Relaxed structures: amorphous La79Y21 oxide

A learned potential made each cell by melting and quenching, and DFT then relaxed it at 0 K.

A cell of the glass, with its volume free (La32O60Y8), relaxed in r2SCAN+rVV10:
100
Lattice="11.8444 0 0 0 11.8444 0 0 0 11.8444" pbc="T T T"
O 0.292 4.341 0.029
O 6.107 4.965 0.026
O 11.626 1.195 0.169
O 6.761 8.707 0.153
O 7.817 0.431 0.321
O 10.372 10.115 0.432
La 1.659 6.403 0.577
Y 10.152 4.9 0.674
O 2.209 8.799 0.669
O 3.122 4.492 0.799
O 11.116 6.913 0.883
La 0.811 10.719 0.87
La 4.655 8.86 1.217
O 2.772 0.39 1.346
La 1.67 2.667 1.385
La 5.313 0.711 1.482
La 8.265 10.026 1.55
O 8.853 3.541 1.862
La 9.997 1.524 1.952
La 4.968 4.999 2.081
O 5.981 2.984 2.689
O 0.262 3.982 2.919
O 5.254 7.193 2.855
O 6.36 9.903 2.878
O 0.152 0.664 2.985
O 1.977 6.861 3.024
La 11.233 7.811 2.977
O 8.732 11.802 3.087
O 9.261 8.907 3.472
O 4.801 0.374 3.645
O 2.422 2.351 3.561
O 0.518 9.727 3.586
La 2.536 11.639 3.82
La 8.02 3.492 4.168
O 8.266 5.825 4.158
La 7.149 7.853 4.225
O 9.972 2.247 4.437
Y 1.553 5.168 4.385
Y 3.755 7.401 4.42
Y 0.333 2.343 4.491
O 3.882 4.951 4.458
La 10.598 11.103 4.531
La 4.479 2.548 4.735
La 6.909 11.512 4.698
O 11.643 6.607 5.026
O 3.196 9.535 4.968
O 6.704 1.896 5.516
O 3.185 0.839 5.833
La 1.139 8.577 5.78
O 5.345 7.072 5.854
O 1.046 3.778 6.045
O 0.049 0.802 6.134
La 9.618 6.138 6.072
O 8.946 11.715 6.098
O 2.417 6.547 6.165
O 8.123 7.825 6.395
O 11.078 9.69 6.445
O 6.347 10.097 6.503
O 8.809 3.963 6.715
La 9.971 1.842 6.982
Y 4.256 5.407 6.999
O 4.518 3.205 7.131
La 3.959 10.737 7.122
La 8.888 9.844 7.507
La 2.26 2.4 7.555
Y 6.192 8.009 7.641
O 2.034 9.307 7.776
La 6.464 1.834 7.925
La 0.76 5.769 8.078
La 0.418 11.002 8.259
O 2.406 0.292 8.362
O 10.327 6.638 8.373
O 11.305 3.912 8.555
O 2.803 4.912 8.594
O 5.599 6.15 8.75
O 8.069 0.115 8.921
O 5.095 0.299 8.876
O 4.769 9.245 8.895
O 11.051 1.105 8.995
La 9.037 4.64 9.105
O 7.594 8.523 9.283
O 10.345 9.992 9.361
O 7.068 3.359 9.49
La 2.749 8.65 10.038
O 0.903 7.136 10.111
La 6.421 10.53 10.071
O 2.234 2.595 10.183
Y 11.82 2.763 10.348
La 4.164 4.265 10.446
La 3.277 0.521 10.519
La 10.419 7.906 10.454
O 1.484 10.642 10.495
La 9.728 0.052 10.593
Y 6.558 6.892 10.771
O 9.63 3.239 10.977
O 8.842 6.092 11.012
O 4.259 7.109 11.449
O 4.942 2.188 11.523
O 4.809 10.833 11.722
La 7.303 2.944 11.754

A cell of the glass, with its volume free (La31O60Y9), relaxed in r2SCAN+rVV10:
100
Lattice="11.943 0 0 0 11.943 0 0 0 11.943" pbc="T T T"
O 7.908 10.388 0.166
La 6.367 3.536 0.259
La 3.161 0.818 0.418
La 9.619 1.44 0.364
O 8.749 3.723 0.381
O 7.295 6.248 0.407
O 4.79 7.996 0.664
La 0.676 3.528 0.952
La 0.131 7.011 1.046
O 4.546 4.998 1.141
O 10.511 8.868 1.189
O 2.26 11.12 1.742
O 2.311 2.307 2.055
Y 5.881 6.625 2.077
O 10.092 11.76 2.096
O 1.392 8.389 2.324
La 8.638 9.87 2.318
La 4.385 9.971 2.257
O 4.609 0.535 2.499
O 1.607 5.23 2.457
La 0.158 10.344 2.463
O 8.18 2.005 2.616
O 10.92 3.045 2.588
La 8.807 4.474 2.575
O 10.608 5.992 2.784
O 6.421 4.611 2.975
La 3.646 3.987 3.094
O 7.675 7.663 3.419
O 4.809 8.012 3.544
La 6.454 0.935 3.611
O 6.577 10.495 3.577
La 2.531 0.616 3.797
La 10.168 1.391 3.987
La 0.158 4.606 4.215
La 2.498 7.648 4.217
O 10.43 9.615 4.218
O 0.218 0.329 4.386
O 2.736 10.148 4.377
La 9.816 7.359 4.504
O 5.321 2.497 4.844
O 3.899 5.547 4.778
O 2.011 3.272 4.951
O 8.672 5.013 5.018
Y 6.334 8.659 5.006
O 0.412 6.737 5.226
La 6.268 4.948 5.264
O 10.961 2.966 5.598
O 3.14 0.571 6.067
O 8.166 9.28 6.285
La 10.47 10.549 6.396
La 0.912 1.709 6.488
O 2.492 8.08 6.575
O 5.124 9.866 6.568
Y 2.762 10.435 6.612
O 8.843 0.256 6.651
O 6.014 7.009 6.656
Y 4.637 1.937 6.816
La 2.793 4.944 6.777
O 10.09 6.985 6.825
La 9.864 4.696 7.052
O 5.209 4.031 7.202
O 0.726 11.212 7.215
Y 6.943 10.947 7.272
La 0.364 7.488 7.507
O 0.332 5.174 7.74
O 2.711 2.843 7.854
Y 4.348 8.139 7.923
Y 8.554 7.998 8.105
O 5.988 0.813 8.174
O 10.561 9.188 8.338
O 11.528 1.819 8.373
O 8.107 5.77 8.458
Y 5.948 5.541 8.587
O 3.576 6.063 8.564
La 9.14 1.56 8.78
O 3.031 9.652 8.859
O 7.264 9.96 9.117
O 9.829 3.749 9.234
La 0.543 0.049 9.613
La 0.291 3.742 9.632
O 5.487 7.432 9.681
Y 3.781 2.793 9.812
O 10.064 0.019 10.14
O 2.598 0.93 10.116
O 5.39 4.344 10.303
O 8.911 7.781 10.326
La 6.306 11.846 10.614
O 7.806 1.604 10.812
La 9.137 5.453 10.784
La 10.104 9.736 10.833
O 2.365 3.913 10.955
La 2.629 9.463 11.101
La 3.678 6.045 11.176
La 6.739 8.402 11.242
O 0.476 10.294 11.214
O 1.812 7.359 11.285
O 5.033 1.812 11.431
O 11.797 1.973 11.422
O 11.405 5.199 11.414
O 4.613 10.764 11.851

A cell of the glass, with its volume free (La32O60Y8), relaxed in r2SCAN+rVV10:
100
Lattice="11.9283 0 0 0 11.9283 0 0 0 11.9283" pbc="T T T"
La 2.221 3.849 0.097
O 3.598 1.797 0.422
O 1.342 9.484 0.402
La 8.419 3.619 0.736
O 1.798 6.066 0.821
La 5.612 9.511 0.755
La 11.507 6.086 1.025
La 11.379 1.346 1.07
La 2.65 11.542 1.214
La 7.491 0.607 1.408
O 9.774 7.765 1.374
O 0.079 3.653 1.458
O 9.693 11.502 1.493
O 6.742 7.554 1.657
Y 2.496 7.931 1.723
La 11.19 9.617 1.674
O 5.329 0.057 1.908
O 6.405 2.844 1.945
La 5.557 5.476 1.866
O 3.465 4.142 2.06
Y 4.402 2.251 2.445
O 9.387 2.235 2.49
O 3.783 9.673 2.561
O 0.601 11.639 2.566
O 7.824 5.037 2.728
O 3.96 6.764 2.944
O 0.605 8.054 2.875
La 8.453 7.212 3.283
O 10.719 5.881 3.415
La 11.03 3.696 3.661
O 7.287 0.866 3.99
O 3.437 0.974 3.993
La 9.532 11.823 3.98
La 7.333 3.225 4.126
O 9.902 9.357 4.06
O 6.568 9.764 4.1
La 2.758 5.056 4.235
Y 5.32 11.528 4.169
Y 4.744 8.38 4.257
O 4.895 3.791 4.393
La 1.566 11.589 4.776
O 1.014 3.561 4.919
O 6.491 7.078 4.92
La 11.436 7.707 4.955
O 11.291 0.501 5.338
O 9.487 3.091 5.443
O 3.513 7.098 5.613
O 3.847 10.201 5.58
O 0.546 9.779 5.929
O 9.347 6.852 5.973
La 7.884 8.985 5.985
O 5.47 0.701 6.166
O 8.793 11.371 6.158
La 3.673 2.274 6.308
La 5.353 5.622 6.376
O 6.992 3.8 6.715
O 3.246 4.474 6.717
O 1.779 1.089 6.756
La 7.621 1.318 6.818
Y 9.109 4.819 6.809
La 11.688 2.412 6.851
La 2.345 8.592 7.015
Y 10.824 10.863 6.968
O 0.536 7.162 7.144
O 11.104 4.599 7.578
O 6.33 9.403 7.629
O 9.579 9.244 7.694
La 4.69 11.057 7.706
O 11.104 0.397 8.516
O 9.006 2.66 8.547
La 1.693 5.27 8.501
O 5.889 5.797 8.532
La 10.53 7.272 8.618
O 2.43 10.441 8.643
O 6.977 0.247 8.763
O 3.983 1.224 8.784
O 8.875 5.472 8.999
O 2.889 7.562 9.097
O 0.734 3.017 9.175
La 1.593 0.78 9.317
La 7.057 4.072 9.37
La 7.692 9.78 9.493
Y 10.677 4.077 9.827
La 9.094 0.891 9.96
O 11.926 5.861 10.098
O 3.273 4.723 10.225
La 4.685 6.583 10.304
O 9.446 8.47 10.323
Y 2.567 9.267 10.527
O 6.451 8.348 10.709
La 5.213 0.926 10.758
O 7.292 2.152 11.108
O 3.954 10.875 11.205
O 10.119 2.348 11.291
O 6.546 5.186 11.537
O 7.062 11.164 11.487
O 1.066 0.591 11.588
La 8.236 7.047 11.611
O 9.715 5.156 11.699
O 3.887 8.121 11.909

A cell of the glass, with its volume free (La31O60Y9), relaxed in r2SCAN+rVV10:
100
Lattice="11.7934 0 0 0 11.7934 0 0 0 11.7934" pbc="T T T"
O 5.108 2.176 0.144
La 6.446 6.973 0.111
La 2.164 1.41 0.387
O 1.273 7.988 0.4
O 1.805 10.895 0.429
La 2.16 5.853 0.473
O 4.156 7.148 0.92
O 9.277 2.991 0.969
O 10.978 5.319 1.017
O 7.969 11.562 1.143
O 8.726 7.031 1.227
O 6.761 4.74 1.278
O 10.709 10.181 1.267
O 6.344 8.932 1.55
La 5.523 0.089 1.672
La 10.051 0.837 1.729
Y 8.884 5.024 1.909
O 0.468 1.864 2.017
La 8.526 9.198 2.265
O 3.509 1.296 2.412
La 4.814 3.527 2.418
O 3.777 9.979 2.43
O 2.31 4.628 2.529
La 1.237 9.443 2.486
La 0.087 4.01 2.727
O 6.416 1.909 2.823
Y 4.664 7.981 3.003
O 4.988 5.815 3.838
O 9.731 4.836 3.867
O 2.562 7.713 3.863
O 10.291 1.506 4.143
La 1.919 1.599 4.092
O 8.671 10.735 4.1
O 8.181 7.668 4.167
O 1.366 11.062 4.207
O 11.428 8.689 4.305
O 3.779 3.201 4.507
La 7.814 1.516 4.564
O 5.575 9.095 4.761
La 4.175 10.916 4.751
O 0.842 3.825 4.922
La 2.851 5.242 4.925
La 6.949 5.66 4.925
La 10.207 6.89 5.143
La 10.844 11.068 5.283
O 6.185 0.258 5.582
O 6.723 3.428 5.562
Y 7.639 9.393 5.577
La 1.625 8.446 5.869
La 10.778 2.98 6.019
O 2.977 0.957 6.052
La 4.68 2.432 6.49
O 3.149 10.031 6.518
O 9.449 4.906 6.745
O 9.052 8.08 6.737
O 11.643 0.951 6.921
O 8.589 1.849 6.993
O 9.117 10.875 6.995
O 6.523 5.982 7.087
O 0.285 6.8 7.062
O 3.323 4.314 7.159
O 0.256 9.915 7.158
O 3.341 7.435 7.518
Y 7.075 11.761 7.601
O 6.754 9.554 7.74
La 1.98 11.623 7.807
La 7.643 3.827 7.905
Y 4.54 9.326 8.134
O 4.87 11.671 8.126
Y 10.263 9.286 8.234
Y 10.85 5.527 8.304
O 11.598 3.385 8.456
La 4.704 5.702 8.625
O 5.463 3.039 8.734
La 7.574 7.465 8.679
La 10.02 1.126 8.798
La 2.015 3.619 9.087
O 9.743 7.087 9.215
La 1.635 7.593 9.187
O 2.769 9.704 9.453
O 7.282 0.857 9.624
O 2.687 1.428 9.611
O 9.091 3.282 9.738
O 5.285 7.952 9.81
O 9.788 10.86 9.81
Y 4.903 1.131 9.891
O 11.649 8.89 9.919
O 6.858 5.333 10.035
O 2.924 5.692 10.026
O 0.162 5.751 10.198
O 8.115 8.452 10.809
La 7.596 10.62 10.879
O 11.337 1.079 11.143
La 11.016 3.529 11.127
Y 11.686 10.637 11.184
La 7.176 3.231 11.276
O 5.155 11.134 11.291
La 10.524 7.352 11.415
O 1.569 3.537 11.457
La 3.627 9.343 11.657

A cell of the glass, with its volume free (La32O60Y8), relaxed in r2SCAN+rVV10:
100
Lattice="11.9921 0 0 0 11.9921 0 0 0 11.9921" pbc="T T T"
O 0.452 10.486 0.042
O 0.677 4.028 0.127
O 8.858 7.705 0.08
La 2.238 2.093 0.404
O 2.876 6.794 0.38
O 4.314 3.28 0.642
La 10.686 9.062 0.897
La 4.728 5.523 1.035
La 10.476 3.274 1.124
La 0.873 6.15 1.415
O 5.875 7.681 1.449
La 6.712 2.376 1.451
La 2.244 10.348 1.521
O 6.271 11.899 1.503
La 7.593 9.87 1.592
O 9.793 11.058 1.772
La 8.391 6.26 1.868
O 6.646 4.641 2.134
O 0.69 8.525 2.171
O 2.031 0.586 2.353
O 10.576 5.36 2.388
O 8.884 2.13 2.474
O 9.474 8.285 3.047
O 11.946 2.713 3.092
O 4.023 5.827 3.302
La 11.017 0.213 3.5
O 3.627 10.044 3.646
O 5.942 2.364 3.735
O 1.036 5.991 3.734
La 5.028 8.051 3.66
La 5.334 11.803 3.747
O 6.755 9.667 3.791
O 7.05 6.669 4.148
La 2.08 2.314 4.197
Y 5.77 4.725 4.209
La 11.873 8.039 4.232
Y 11.348 4.565 4.298
La 8.2 2.114 4.683
O 11.855 10.295 4.8
La 8.372 8.244 5.026
O 3.647 0.832 5.083
Y 2.736 5.873 5.199
La 2.175 10.995 5.305
O 9.745 0.393 5.404
O 0.677 0.946 5.385
O 9.995 3.386 5.541
O 6.61 0.246 5.575
O 3.871 3.888 5.611
O 10.391 6.403 5.609
O 7.019 4.12 5.821
O 1.034 4.206 5.802
O 1.662 7.833 5.849
O 4.617 7.058 5.898
La 5.469 2.198 6.446
Y 11.005 1.861 6.849
La 8.794 4.634 7.131
O 8.824 9.646 7.065
Y 8.092 11.765 7.111
O 7.991 1.986 7.188
La 11.109 10.368 7.218
La 0.088 6.346 7.333
O 2.887 10.601 7.393
Y 2.413 3.609 7.501
La 3.475 8.359 7.509
O 2.487 5.823 7.744
O 3.963 2.126 8.1
O 0.823 2.181 8.084
O 11.691 8.371 8.155
O 10.095 0.309 8.261
O 10.199 3.374 8.407
La 6.04 6.068 8.447
O 6.67 3.868 8.792
O 8.374 6.588 8.882
La 2.309 0.489 9.008
O 5.699 8.259 8.969
O 0.463 11.006 9.033
O 7.312 11.627 9.19
O 11.829 5.456 9.446
La 8.329 2.111 9.51
La 8.058 9.163 9.527
O 2.79 8.072 9.675
O 2.395 3.652 9.801
Y 11.94 3.213 9.918
La 4.804 3.154 10.177
La 0.705 9.002 10.164
La 2.166 5.837 10.261
O 4.782 5.663 10.41
O 10.125 9.692 10.442
Y 9.897 6.312 10.639
La 10.953 11.898 10.678
O 3.71 1.054 10.811
O 0.864 1.294 10.792
O 10.203 2.141 11.015
O 6.622 1.917 11.144
La 5.652 11.733 11.094
La 4.74 8.285 11.197
O 6.734 9.704 11.403
O 11.766 7.247 11.599
O 3.764 10.215 11.844
O 9.149 4.834 11.961

A cell of the glass, with its volume free (La32O60Y8), relaxed in r2SCAN+rVV10:
100
Lattice="11.8388 0 0 0 11.8388 0 0 0 11.8388" pbc="T T T"
La 2.08 1.577 0.074
O 3.878 3.192 0.078
O 1.306 7.749 0.094
La 7.051 10.856 0.173
O 4.462 7.407 0.528
Y 10.769 3.393 0.727
La 2.944 9.391 0.66
La 9.459 7.02 0.923
O 8.228 9.083 1.056
O 6.911 3.325 1.239
O 8.994 0.008 1.335
O 0.035 1.338 1.252
O 5.06 10.079 1.389
O 6.16 0.736 1.531
O 7.401 6.199 1.523
O 11.416 5.658 1.574
O 11.526 10.213 1.937
O 3.008 0.655 2.048
La 6.218 8.168 2.011
O 2.457 4.975 2.232
La 0.277 7.912 2.365
La 8.067 1.793 2.603
La 3.692 3 2.67
O 9.922 3.393 2.928
La 9.428 10.274 3.02
O 9.767 7.926 3.129
O 2.328 8.17 3.072
La 4.906 11.524 3.262
La 1.049 0.331 3.383
O 1.498 2.684 3.58
La 0.197 4.607 3.58
La 7.247 5.216 3.8
La 3.579 6.305 3.819
O 5.779 7.039 3.894
O 5.169 4.196 4.002
O 7.051 9.935 3.98
O 6.635 1.077 4.303
O 2.775 10.694 4.36
O 9.413 0.41 4.729
O 3.826 1.578 4.752
O 11.824 6.847 4.88
O 11.308 9.796 5.251
O 2.3 5.176 5.446
La 9.717 7.97 5.533
La 1.67 8.79 5.515
O 7.691 3.792 5.631
O 7.734 6.657 5.717
O 3.765 7.762 5.739
Y 7.586 11.431 5.682
O 1.051 0.77 5.79
La 5.991 8.438 5.845
La 5.668 2.528 5.905
La 9.627 2.541 5.935
O 11.561 3.761 5.858
La 2.03 2.879 5.955
Y 3.253 11.708 6.198
O 5.393 10.845 6.407
O 8.422 9.673 6.824
La 0.149 5.749 7.052
La 11.367 11.311 7.093
O 7.425 1.177 7.38
O 5.056 4.278 7.411
La 3.475 6.137 7.481
O 1.876 10.563 7.53
O 4.101 1.384 7.634
La 7.194 5.36 7.633
O 1.46 7.554 7.606
O 9.957 7.116 7.777
O 5.632 7.186 7.821
O 10.389 1.481 7.899
O 1.991 4.014 8.05
O 9.284 4.075 8.334
La 5.897 11.697 8.683
La 8.815 8.931 9.043
La 0.067 3.018 9.226
La 3.904 3.199 9.227
O 10.861 10.168 9.219
Y 8.569 2.127 9.283
O 1.667 1.483 9.55
O 0.118 5.732 9.489
Y 2.601 11.288 9.498
Y 9.809 5.794 9.666
La 0.529 8.242 9.731
O 3.748 5.719 9.872
O 7.557 6.472 9.935
O 6.689 9.717 9.854
O 6.566 3.37 10.018
La 5.198 7.736 10.114
O 3.427 9.317 10.153
O 4.361 0.652 10.394
O 7.319 0.699 10.407
O 10.203 7.78 10.654
O 10.242 2.024 10.798
O 1.448 11.037 11.314
O 0.845 3.597 11.446
Y 5.767 1.993 11.647
O 9.29 4.772 11.561
Y 7.126 4.89 11.579
La 2.245 5.527 11.782
La 10.945 11.572 11.752
